Relaxed crystal structures

SrCu2Al (P63/mmc), relaxed in PBEsol:
{"group": "P6_3/mmc", "cell": {"a": 4.239, "c": 10.614}, "sites": [["Cu", "4f", "1/3", "2/3", 0.5321], ["Al", "2a", 0, 0, 0], ["Sr", "2c", "1/3", "2/3", 0.25]]}

SrCu2Al (P63/mmc), relaxed in r2SCAN:
{"group": "P6_3/mmc", "cell": {"a": 4.261, "c": 10.744}, "sites": [["Cu", "4f", "1/3", "2/3", 0.5305], ["Al", "2a", 0, 0, 0], ["Sr", "2c", "1/3", "2/3", 0.25]]}

LiCu2Al (P63/mmc), relaxed in r2SCAN:
{"group": "P6_3/mmc", "cell": {"a": 4.145, "c": 7.386}, "sites": [["Cu", "4f", "1/3", "2/3", 0.5793], ["Al", "2a", 0, 0, 0], ["Li", "2c", "1/3", "2/3", 0.25]]}

YbCu2Al (P63/mmc), relaxed in r2SCAN:
{"group": "P6_3/mmc", "cell": {"a": 4.207, "c": 9.255}, "sites": [["Cu", "4f", "1/3", "2/3", 0.5545], ["Al", "2a", 0, 0, 0], ["Yb", "2c", "1/3", "2/3", 0.25]]}

CaCu2Al (R-3m), relaxed in r2SCAN:
{"group": "R-3m", "cell": {"a": 4.218, "c": 14.965}, "sites": [["Al", "3a", 0, 0, 0], ["Ca", "3b", 0, 0, 0.5], ["Cu", "6c", 0, 0, 0.3093]]}

CaCu2Ga (Pna21), relaxed in r2SCAN:
{"group": "Pna2_1", "cell": {"a": 7.112, "b": 5.824, "c": 6.653}, "sites": [["Ca", "4a", -0.0079, 0.1401, 0.201], ["Cu", "4a", 0.1472, 0.6464, 0.0835], ["Cu", "4a", 0.1688, 0.5059, 0.4508], ["Ga", "4a", 0.3507, 0.8576, 0.3093]]}

CaCu2Al (Pna21), relaxed in PBEsol:
{"group": "Pna2_1", "cell": {"a": 7.041, "b": 5.898, "c": 6.645}, "sites": [["Ca", "4a", 0.9869, 0.1417, 0.201], ["Cu", "4a", 0.1453, 0.6476, 0.0816], ["Cu", "4a", 0.1691, 0.5049, 0.4497], ["Al", "4a", 0.3515, 0.8563, 0.3086]]}
